Relaxed structures from a DFT study of interstitial H in amorphous In-Ga-Zn oxide (In:Ga:Zn = 4:1:1)

They can include metastable forms and reference structures, such as a clean host or a free molecule. Learned potentials proposed many of the starting structures, and made any amorphous part.

A periodic cell (Ga12HIn48O102Zn12, charge -1), relaxed in HSE06:
175
Lattice="13.2307 0 0 0 13.2307 0 0 0 13.2307" pbc="T T T"
Ga 2.651 9.829 0.111
In 8.12 0.293 0.192
O 6.434 12.363 0.217
O 11.063 4.476 0.321
O 0.86 9.53 0.333
In 7.306 8.692 0.433
Ga 10.934 2.675 0.509
O 3.575 1.978 0.608
In 9.526 5.947 0.575
Ga 12.781 8.177 0.913
In 12.997 11.245 0.958
In 7.129 3.738 1.104
O 11.587 9.653 1.094
O 8.745 10.049 1.055
O 1.278 12.669 1.131
In 4.739 5.967 1.207
In 2.015 3.232 1.365
O 11.768 12.951 1.36
O 11.172 7.006 1.49
Zn 5.254 11.566 1.545
O 3.824 12.857 1.542
O 3.514 10.298 1.612
O 0.705 4.914 1.66
O 8.397 7.411 1.915
O 8.778 4.533 2.125
O 3.342 4.7 2.1
Ga 4.548 1.159 2.231
O 10.504 2.083 2.22
O 6.237 9.922 2.176
In 0.308 0.966 2.308
O 6.109 2.285 2.272
O 3.656 7.348 2.345
In 10.052 8.778 2.265
Zn 1.971 6.325 2.377
O 8.36 13.103 2.36
H 12.854 4.276 2.498
O 0.409 7.574 2.504
O 6.157 5.199 2.574
Zn 2.467 11.737 2.716
In 7.887 11.043 2.84
In 10.412 0.025 2.891
In 4.48 9.09 3.024
O 0.565 10.84 3.126
O 12.166 4.174 3.23
O 5.626 13.099 3.349
O 3.556 2.251 3.39
In 11.876 6.299 3.438
In 7.942 6.109 3.466
O 9.685 10.402 3.611
In 10.106 3.573 3.66
In 4.807 3.948 3.655
In 7.143 1.219 3.918
O 11.393 8.279 3.9
O 12.207 0.326 3.996
In 0.123 9.054 4.029
O 1.687 13.216 3.955
O 9.995 5.603 4.298
O 3.639 10.644 4.253
O 8.516 2.623 4.617
O 8.414 7.884 4.915
O 5.272 8.463 4.893
O 7.001 11.001 4.859
In 0.208 12.029 4.896
O 9.639 13.157 4.929
In 2.561 1.546 5.027
Zn 13.036 3.9 5.044
O 3.963 5.213 5.04
O 13.191 5.837 5.032
O 5.934 2.761 5.068
In 5.124 11.983 5.069
O 1.577 8.174 5.226
O 7.324 5.389 5.321
In 10.331 9.333 5.371
Zn 4.587 6.856 5.514
O 11.346 3.009 5.62
O 12.298 10.251 5.582
O 0.867 2.477 5.748
In 11.237 0.929 5.826
Ga 7.511 3.639 5.845
In 7.064 9.124 5.831
O 3.867 0.178 6.011
O 6.716 0.233 5.968
In 3.082 9.458 5.986
In 9.131 6.266 6.218
Ga 1.01 6.714 6.234
In 8.364 12.205 6.234
O 1.563 10.976 6.442
O 8.914 10.208 6.626
O 10.555 7.674 6.703
In 5.331 1.666 6.781
O 3.434 2.693 6.759
Zn 3.576 4.628 6.797
O 12.602 12.859 6.769
O 4.451 10.851 6.894
O 9.226 4.265 7.04
O 3.519 7.636 7.019
O 1.627 5.14 7.137
Zn 12.93 10.781 7.419
In 2.778 12.294 7.437
O 6.839 3.342 7.588
O 10.3 1.393 7.687
In 1.47 2.779 7.71
In 11.015 3.345 7.723
O 6.496 8.927 7.845
O 0.318 7.273 7.894
O 8.07 6.311 8.152
O 1.943 0.799 8.337
O 8.788 12.255 8.34
In 11.638 7.831 8.366
O 4.365 5.043 8.482
O 12.081 5.072 8.45
Zn 9.48 10.382 8.521
Ga 8.108 4.485 8.584
O 11.499 9.928 8.6
In 12.969 0.277 8.769
O 5.284 1.203 8.808
O 12.792 2.319 8.805
Ga 0.719 5.526 8.756
In 5.162 10.35 8.772
In 3.829 6.963 8.964
Ga 7.472 7.828 8.976
Ga 9.711 0.429 9.134
Zn 5.424 3.507 9.131
O 0.452 11.64 9.142
O 3.485 11.876 9.341
Zn 6.828 0.148 9.439
O 1.531 3.857 9.512
O 8.887 8.853 9.547
O 9.719 4.004 9.751
O 4.077 8.881 9.772
In 3.438 0.876 9.919
O 1.871 6.407 10.007
O 6.267 11.621 9.955
O 8.318 1.207 10.061
O 7.041 4.121 10.149
Ga 11.154 5.133 10.093
O 11.244 13.201 10.058
O 10.924 6.963 10.153
Zn 2.131 10.906 10.318
O 0.871 9.467 10.446
O 6.569 7.329 10.453
In 12.349 10.615 10.503
O 4.156 2.934 10.602
In 2.939 4.623 10.903
In 0.394 2.681 11.048
Ga 9.79 8.201 11.028
O 12.487 4.502 11.116
O 4.365 6.088 11.061
O 1.733 1.032 11.233
In 8.492 2.933 11.312
In 1.36 7.834 11.453
O 10.799 9.632 11.475
In 6.499 5.596 11.624
In 4.914 8.153 11.596
O 4.474 0.361 11.695
In 5.361 11.654 11.826
O 3.085 11.225 12.134
O 12.607 11.79 12.163
In 11.319 0.166 12.259
In 5.026 2.329 12.408
O 1.621 3.96 12.436
O 5.929 9.739 12.398
O 8.915 7.56 12.476
O 8.2 4.699 12.617
O 3.058 8.208 12.56
O 9.573 12.342 12.606
O 9.669 1.82 12.691
O 12.364 1.964 12.674
O 13.161 7.081 12.689
O 7.06 2.069 12.782
In 2.661 0.076 12.96
Zn 10.12 10.562 13
O 5.442 4.345 13.09
In 13.002 5.068 13.055
O 5.983 7.092 13.223
